Relaxed structures: amorphous Y52Sr25Hf23 oxide

A learned potential made each cell by melting and quenching, and DFT then relaxed it at 0 K.

A cell of the glass, with its volume free (Hf9O58Sr10Y20), relaxed in r2SCAN+rVV10:
97
Lattice="11.2099 0 0 0 11.2099 0 0 0 11.2099" pbc="T T T"
O 6.837 4.52 0.017
O 4.16 4.88 0.005
O 1.208 5.774 0.166
O 2.771 2.826 0.307
O 9.465 7.291 0.427
Sr 0.878 8.386 0.871
Y 2.55 0.788 1.092
O 7.859 0.622 1.231
Y 7.991 2.974 1.23
Hf 10.3 5.545 1.184
Sr 8.388 9.258 1.187
Y 10.384 0.841 1.3
Hf 2.41 4.492 1.332
O 6.326 7.032 1.407
O 4.955 9.66 1.411
Hf 5.807 0.269 1.526
O 5.797 2.529 1.451
Hf 5.603 5.222 1.494
O 0.389 3.906 1.703
Y 3.847 7.985 2.123
O 8.812 4.769 2.207
O 3.718 5.813 2.289
O 11.063 6.819 2.631
O 4.246 0.816 2.733
O 0.928 0.921 2.728
O 2.154 9.311 2.752
O 9.807 10.44 2.867
O 9.434 2.129 3.002
O 2.727 3.552 3.17
O 6.108 4.595 3.316
O 6.805 10.408 3.264
Y 4.931 2.697 3.63
Hf 8.341 0.486 3.719
Y 0.611 2.951 3.691
Sr 6.887 7.724 3.852
Y 0.567 10.163 3.98
O 6.96 1.967 4.213
O 4.598 7.931 4.224
Sr 4.04 10.324 4.313
Y 8.178 4.098 4.421
Hf 10.649 6.578 4.542
Sr 3.589 5.483 4.694
O 8.635 6.414 4.721
O 10.403 4.416 4.796
O 11.036 8.463 5.231
O 1.301 6.043 5.292
O 9.051 0.298 5.524
O 4.591 3.347 5.749
O 1.44 11.073 5.75
O 1.356 2.977 5.903
O 6.042 6.124 5.89
O 2.895 8.854 6.106
O 4.111 0.503 6.417
Y 4.828 7.871 6.52
O 7.698 3.789 6.606
O 6.986 8.53 6.607
Sr 6.663 1.376 6.684
Sr 10.907 1.323 6.79
Y 0.235 4.625 6.842
Y 8.04 6.537 6.906
Y 1.387 7.53 6.878
Y 3.092 2.349 7.01
O 10.289 6.592 6.983
Sr 9.43 9.596 6.95
Y 5.564 4.607 7.318
Hf 2.708 10.475 7.285
O 3.75 6.289 7.442
O 7.528 10.842 8.005
O 10.413 3.264 8.121
O 4.534 9.641 8.206
O 1.84 0.814 8.36
O 1.149 9.26 8.377
O 1.298 5.824 8.465
O 4.04 3.524 8.601
O 7.215 5.426 8.636
Hf 6.683 9.151 8.629
O 10.147 0.071 8.65
O 8.374 7.969 8.828
Y 8.476 3.674 9.05
O 6.864 2.163 9.259
Sr 10.617 7.052 9.448
O 5.603 7.61 9.564
Y 3.236 6.156 9.656
Hf 0.602 10.882 9.741
Y 8.257 0.455 9.887
Sr 0.455 3.38 10.198
Y 4.93 2.786 10.493
O 9.669 5.003 10.464
Y 7.426 6.594 10.489
Y 4.277 9.538 10.495
O 6.887 9.971 10.505
O 9.312 2.25 10.863
O 2.198 10.258 10.922
O 0.716 1.203 11.04
O 4.62 0.61 11.091
O 3.181 7.761 11.177
O 10.41 10.178 11.152

A cell of the glass, with its volume free (Hf9O61Sr10Y22), relaxed in r2SCAN+rVV10:
102
Lattice="11.6218 0 0 0 11.6218 0 0 0 11.6218" pbc="T T T"
Y 5.461 11.378 0.015
O 5.158 9.183 0.116
O 0.755 6.014 0.18
O 11.086 8.518 0.304
O 0.868 11.275 0.322
Y 1.635 8.092 0.411
Sr 7.433 8.267 0.365
O 6.306 1.724 0.667
O 10.032 0.806 0.902
O 11.155 3.177 1.132
Hf 7.259 3.848 1.111
Y 4.375 5.597 1.299
Sr 3.95 2.231 1.441
Hf 1.16 4.251 1.424
Y 10.215 6.633 1.354
Y 8.089 0.653 1.721
O 8.449 5.278 1.796
O 5.795 7.028 2.043
O 2.816 7.594 2.13
O 4.739 11.351 2.229
O 5.563 3.946 2.349
Y 0.026 0.981 2.387
O 1.69 2.431 2.411
O 8.835 8.046 2.415
Y 4.652 8.928 2.386
O 0.04 5.476 2.604
O 7.875 2.685 2.71
O 2.738 4.818 2.797
O 11.392 10.585 3.166
O 8.493 10.854 3.238
Sr 9.889 4.076 3.537
Hf 9.8 9.377 3.554
Y 7.269 7.044 3.831
Y 1.574 6.503 3.885
O 11.504 8.036 3.85
O 4.372 2.097 4.034
Hf 6.273 2.875 4.018
O 6.075 8.907 4.021
O 3.305 9.729 3.975
Hf 3.915 0.031 4.085
O 10.428 1.741 4.058
Y 2.253 3.16 4.393
O 2.028 0.495 4.569
Y 1.224 9.728 4.592
O 8.924 5.921 4.754
O 7.445 1.645 5.146
O 6.189 4.417 5.148
O 0.952 4.84 5.153
Sr 7.279 10.734 5.349
O 9.162 8.981 5.372
Hf 9.464 1.662 5.801
O 2.028 7.887 5.782
O 4.802 11.293 5.775
Sr 10.585 7.066 5.927
Sr 4.601 8.506 5.904
O 6.666 7.061 6.193
O 9.521 3.546 6.315
O 2.301 2.75 6.508
Y 7.842 5.047 6.507
O 0.681 10.236 6.646
Y 1.792 0.707 6.836
O 11.292 1.36 6.785
O 8.86 0.172 7.129
Sr 4.484 4.067 7.079
Sr 0.22 3.805 7.224
O 6.565 10.069 7.7
Y 7.538 8.142 7.845
Y 1.866 8.732 7.937
Y 4.856 11.552 7.949
O 9.178 6.574 7.994
Y 10.806 11.182 8.017
O 6.657 4.251 8.136
O 3.957 8.14 8.239
O 2.872 10.794 8.238
O 4.261 1.993 8.34
O 2.976 4.564 8.821
O 0.864 6.911 8.939
O 9.227 9.373 9.049
O 1.149 0.983 9.104
Y 7.973 11.165 9.192
O 0.309 9.854 9.517
O 6.089 0.357 9.669
Y 2.595 2.548 9.659
O 6.431 7.589 9.731
Y 10.496 7.703 9.657
O 9.904 0.524 9.819
O 0.453 3.83 9.795
Sr 6.103 2.726 9.882
Sr 7.702 5.454 9.913
Hf 1.739 5.44 10.051
Hf 4.486 8.027 10.12
Hf 1.942 11.101 10.264
O 2.785 9.25 10.525
O 3.445 0.757 10.944
Y 10.389 2.456 10.873
O 3.336 6.635 10.987
O 8.408 3.297 11.055
O 9.233 6.793 11.05
Y 10.473 10.592 11.377
O 5.905 4.727 11.472
O 2.648 3.924 11.599
O 7.825 10.725 11.616

A cell of the glass, with its volume free (Hf9O58Sr10Y20), relaxed in r2SCAN+rVV10:
97
Lattice="11.3531 0 0 0 11.3531 0 0 0 11.3531" pbc="T T T"
O 4.295 1.438 0.114
Hf 3.622 6.011 0.072
Hf 7.043 4.085 0.249
O 0.013 9.831 0.211
O 7.141 2.073 0.294
O 4.856 10.058 0.325
Sr 2.101 0.067 0.408
Y 1.1 3.726 0.531
O 0.177 5.737 0.541
O 7.301 6.176 0.591
O 2.325 7.567 0.705
Y 9.186 1.713 1.005
Y 9.454 6.318 1.136
O 8.6 10.879 1.136
O 8.884 4.119 1.204
O 4.984 7.045 1.366
Y 4.225 3.009 1.654
O 2.782 4.844 1.686
Sr 6.445 0.175 1.917
O 11.08 7.853 1.946
O 2.199 2.13 1.996
O 10.982 2.773 1.975
Y 3.844 8.829 2.057
O 6.06 4.278 2.17
Y 10.039 9.736 2.238
Hf 6.47 6.236 2.511
Y 1.187 6.288 2.515
O 8.186 7.417 2.712
O 2.583 10.525 2.682
O 11.168 0.039 3.03
O 8.175 1.989 3.142
O 5.09 1.739 3.206
Hf 0.759 1.693 3.358
Y 9.487 3.796 3.361
O 5.281 9.99 3.376
O 10.633 5.67 3.556
O 2.561 7.566 3.608
Y 3.826 0.251 4.13
O 5.377 6.946 4.086
O 7.686 5.061 4.246
Sr 1.144 9.404 4.316
Y 6.567 2.777 4.424
O 9.984 9.208 4.413
Y 9.367 7.198 4.617
O 10.776 2.585 4.651
O 2.071 1.539 4.92
O 5.05 4.395 5.126
Y 5.614 8.892 5.185
Y 3.192 6.556 5.403
Sr 9.613 0.27 5.664
Hf 6.401 5.821 5.709
O 7.486 7.606 5.695
O 1.876 4.804 5.76
O 3.869 10.109 5.928
O 4.43 1.416 6.074
O 7.407 1.712 6.163
Y 3.47 3.334 6.155
O 0.686 10.602 6.218
O 6.984 10.071 6.377
Y 0.177 3.423 6.489
O 1.883 7.77 6.632
O 4.982 7.055 6.742
Y 2.398 0.26 7.004
O 9.761 7.49 7.082
Y 5.942 0.447 7.19
O 7.338 5.026 7.239
Hf 8.082 8.708 7.384
O 10.372 1.842 7.461
Y 0.137 9.037 7.611
O 1.771 2.344 7.705
O 9.493 10.046 7.829
O 4.061 4.519 7.875
O 10.753 4.723 8.063
Sr 1.634 5.762 8.312
Sr 3.58 8.665 8.307
Sr 8.199 2.652 8.369
Y 5.734 5.558 8.808
Y 9.156 6.019 8.758
O 7.354 7.468 8.757
O 0.978 10.999 8.826
O 4 11.128 8.765
O 5.949 1.706 8.969
Hf 0.183 1.407 9.054
O 1.179 7.987 9.33
Sr 3.589 2.837 9.525
O 6.829 10.338 9.498
O 7.708 4.595 9.775
O 4.466 7.041 9.868
Hf 5.331 0.17 10.196
Sr 9.268 10.355 10.206
O 9.909 1.36 10.252
O 2.371 4.852 10.371
O 1.368 2.101 10.508
O 9.834 7.447 10.549
Sr 6.413 8.257 10.902
O 5.044 4.465 10.974
Hf 0.439 7.929 11.187

A cell of the glass, with its volume free (Hf9O58Sr10Y20), relaxed in r2SCAN+rVV10:
97
Lattice="11.3991 0 0 0 11.3991 0 0 0 11.3991" pbc="T T T"
Y 6.556 7.373 0.276
O 10.245 4.763 0.398
O 3.077 10.487 0.554
O 0.94 6.974 0.67
O 0.415 11.383 0.659
Y 7.528 4.262 0.89
Y 1.252 9.246 0.998
Y 1.128 4.66 1.116
Y 9.853 6.999 1.131
O 6.073 2.662 1.289
Y 3.523 7.152 1.45
Y 9.824 10.404 1.414
O 8.831 1.033 1.536
O 2.8 1.602 1.727
O 7.755 6.188 1.72
O 6.246 11.272 1.805
O 5.462 7.863 2.183
O 8.556 8.844 2.18
O 2.934 5.357 2.298
Sr 0.517 1.346 2.749
Hf 7.193 1.594 2.66
Sr 3.874 11.09 2.745
Sr 4.04 3.3 2.787
O 2.466 8.619 2.764
O 11.307 9.331 2.781
O 8.113 3.452 2.966
O 0.554 3.768 3.064
O 10.291 6.356 3.234
Y 6.676 9.499 3.187
Sr 6.695 5.919 3.791
Y 9.907 4.313 4.04
O 7.717 0.18 4.131
O 5.621 1.923 4.079
O 1.841 11.286 4.054
Y 9.491 8.118 4.271
Hf 1.345 9.417 4.342
Sr 1.791 6.083 4.378
O 7.258 8.04 4.657
O 10.539 2.169 4.8
O 5.314 10.308 4.813
O 3.021 3.927 4.935
O 10.32 10.186 4.94
Y 1.141 2.997 5.418
O 2.854 8.24 5.371
Hf 5.988 0.631 5.532
O 0.21 7.902 5.497
Y 9.348 0.595 5.556
O 8.52 5.361 5.561
O 0.129 4.831 5.809
O 5.473 5.489 5.834
Sr 5.186 8.211 6.114
Y 4.321 3.515 6.643
O 7.579 1.054 6.668
O 9.209 8.15 6.657
O 1.246 10.351 6.663
O 4.587 1.302 6.752
Hf 10.729 9.486 6.783
Y 10.481 6.308 6.992
Hf 7.063 5.379 7.056
O 2.176 2.469 7.19
Y 2.239 8.562 7.398
O 6.639 3.586 7.624
O 9.919 10.988 7.747
Y 2.77 0.467 7.831
O 3.891 9.802 8.016
O 8.708 5.848 8.209
O 5.962 6.725 8.326
O 0.058 8.3 8.349
Y 8.124 2.17 8.465
O 2.723 6.778 8.518
O 4.01 4.2 8.708
O 10.169 3.209 8.928
Sr 8.079 8.244 8.865
Sr 1.396 3.686 9.049
O 11.324 5.745 9.157
O 1.115 0.615 9.479
O 6.743 1.12 9.636
Hf 4.363 5.972 9.569
Y 11.148 10.354 9.722
O 3.712 0.82 9.934
Hf 9.5 4.959 9.851
Hf 1.279 7.022 9.993
O 1.827 8.984 10.131
Y 4.208 9.779 10.177
Sr 5.239 2.779 10.281
O 8.048 3.575 10.331
O 6.5 9.374 10.531
O 9.324 11.158 10.617
O 2.541 5.524 10.726
O 8.567 6.717 10.68
O 4.354 7.675 10.848
Sr 10.304 2.023 11.097
O 5.646 5.333 11.117
Y 7.254 11.304 11.195
Hf 2.2 0.912 11.293
O 1.214 2.787 11.322
O 10.59 8.889 11.394

A cell of the glass, with its volume free (Hf9O57Sr9Y20), relaxed in r2SCAN+rVV10:
95
Lattice="11.3607 0 0 0 11.3607 0 0 0 11.3607" pbc="T T T"
O 5.82 2.976 0.136
O 8.711 6.985 0.214
Hf 6.755 1.263 0.511
Y 10.144 0.129 0.712
Y 10.789 6.213 0.694
O 1.819 6.378 0.84
O 2.822 0.486 0.937
Hf 1.416 8.466 0.949
O 8.898 9.696 0.98
O 0.75 10.411 1.015
Hf 7.334 8.433 1.244
Y 4.217 10.275 1.441
O 6.335 6.562 1.54
O 0.26 2.007 1.606
Y 4.042 6.616 1.609
O 8.355 1.146 1.662
O 5.385 1.03 2.023
O 10.014 4.937 2.248
O 3.01 8.483 2.316
O 6.024 9.473 2.342
Hf 1.442 0.531 2.389
Y 4.796 3.202 2.353
O 0.041 7.882 2.356
Sr 9.714 2.685 2.941
O 3.748 5.01 2.92
Y 8.076 5.721 2.877
O 6.81 3.906 3.015
O 2.757 2.122 3.1
O 8.11 7.862 3.097
Sr 1.52 4.213 3.239
O 10.92 11.296 3.219
Y 9.855 9.26 3.369
Sr 6.923 0.535 3.826
O 2.442 11.004 3.91
Sr 1.773 7.886 4.358
Y 6.305 8.742 4.495
O 5.244 2.377 4.553
O 8.108 10.062 4.638
Hf 3.558 1.247 4.771
O 8.276 2.282 4.993
O 11.161 3.119 4.972
O 7.946 5.34 5.049
Hf 6.828 3.667 5.051
O 5.014 10.835 5.082
O 10.702 8.825 5.336
O 4.265 8.071 5.357
O 1.626 5.702 5.506
Sr 0.597 10.937 5.608
O 2.555 2.775 5.743
Hf 9.884 2.172 6.276
O 7.196 8.02 6.277
Hf 3.755 9.757 6.36
O 2.864 0.297 6.508
Hf 0.982 4.075 6.493
O 1.874 9.138 6.586
Y 8.865 9.378 6.602
O 9.882 0.239 6.693
O 6.043 4.375 6.735
Sr 3.983 5.86 6.763
O 10.766 5.026 7.329
Y 7.675 6.203 7.268
Sr 0.387 7.282 7.398
O 0.14 2.385 7.587
O 8.701 2.646 7.788
Y 2.754 1.986 7.866
O 2.337 4.178 8.113
O 9.414 7.716 8.094
O 4.505 9.69 8.183
O 5.891 6.559 8.581
O 8.083 10.209 8.554
O 2.675 6.985 8.663
O 4.729 1.479 8.766
Sr 6.495 3.162 8.806
Y 9.33 0.679 8.897
Y 9.979 4.013 9.072
Y 6.089 10.901 9.105
O 8.085 4.993 9.317
Y 4.394 7.936 9.551
O 1.973 1.194 9.722
Sr 1.489 10.198 9.654
O 7.449 1.123 9.968
Y 9.331 8.693 10.049
O 10.47 10.599 10.029
Y 2.38 5.383 10.172
O 10.149 2.056 10.429
O 0.166 4.703 10.528
Y 6.707 6.1 10.625
O 0.104 8.04 10.715
O 6.498 8.445 10.713
Y 3.877 1.658 10.847
O 4.414 6.096 10.886
Y 0.818 2.602 10.983
O 3.111 9.035 11.105
O 5.404 11.209 11.111
O 2.83 3.485 11.338

A cell of the glass, with its volume free (Hf9O58Sr10Y20), relaxed in r2SCAN+rVV10:
97
Lattice="11.457 0 0 0 11.457 0 0 0 11.457" pbc="T T T"
Y 3.605 1.086 0.133
O 10.636 3.881 0.099
O 8.421 2.109 0.35
Y 10.539 1.625 0.367
Sr 5.205 9.036 0.551
O 10.23 10.815 0.597
O 0.482 6.08 1.131
O 7.46 9.99 1.094
O 5.384 1.713 1.154
Y 7.653 6.204 1.231
O 9.513 7.317 1.19
Y 6.923 3.246 1.61
O 0.725 9.382 1.792
Hf 10.907 4.556 2.024
O 3.073 0.219 2.119
O 8.841 4.49 2.237
Sr 2.715 5.496 2.187
O 4.014 7.712 2.237
Hf 11.245 7.635 2.328
O 11.072 1.335 2.399
O 5.831 5.19 2.379
O 1.075 3.685 2.732
Hf 10.745 10.808 2.697
O 7.027 7.524 2.944
Y 7.656 9.609 3.161
Y 4.933 1.066 3.312
Y 2.704 9.442 3.312
Y 1.612 1.547 3.373
O 5.721 10.477 3.417
O 6.737 2.379 3.513
O 10.815 5.984 3.537
O 10.007 8.852 3.452
O 1.452 7.595 3.598
Hf 5.261 6.805 3.661
O 9.116 11.18 3.812
O 3.564 2.693 3.947
O 0.821 10.929 3.943
Sr 8.526 5.882 4.237
O 3.716 5.434 4.584
O 4.564 8.386 4.897
O 3.441 10.898 4.883
Sr 5.766 3.791 5.128
Sr 8.176 1.47 5.185
O 6.321 6.09 5.302
Hf 2.621 3.764 5.435
Y 0.413 6.827 5.388
Hf 5.302 10.297 5.442
O 1.359 2.135 5.49
Y 9.744 9.743 5.63
O 5.761 0.86 5.672
O 7.353 9.634 5.704
O 8.539 3.931 6.003
O 1.098 4.888 5.999
O 9.787 6.938 6.082
O 0.295 8.973 6.098
Sr 1.519 11.107 6.265
O 10.024 0.424 6.528
Sr 4.447 6.841 6.718
Sr 10.965 3.18 6.757
O 3.812 3.562 7.04
Y 8.574 5.696 7.255
O 5.208 10.143 7.556
O 9.386 9.313 7.747
Y 7.186 9.055 7.946
Sr 5.15 1.386 8.01
O 6.931 6.879 8.041
O 2.469 8.734 8.044
Y 0.009 8.591 8.215
Y 9.365 0.095 8.538
O 2.751 0.241 8.478
O 1.271 2.98 8.458
O 0.81 6.595 8.553
O 7.62 1.673 8.834
O 4.098 5.67 8.846
O 9.67 4.938 8.936
Hf 2.915 4.001 9.009
Hf 3.766 9.928 9.036
O 0.153 10.782 8.978
Hf 1.064 1.141 9.224
O 10.496 1.739 9.521
O 4.812 8.177 9.587
Y 2.655 7.18 9.676
O 7.908 10.205 9.652
Y 6.006 6.253 9.823
O 3.833 2.618 9.965
Y 8.616 3.295 9.973
Y 11.301 5.719 10.339
O 11.022 8.249 10.445
O 2.057 5.14 10.483
O 4.733 11.103 10.463
O 2.68 9.205 10.739
O 7.112 4.666 10.997
Sr 6.957 0.391 11.111
O 1.302 0.893 11.146
O 7.08 7.578 11.134
Y 8.868 8.976 11.249
Y 0.719 9.979 11.173
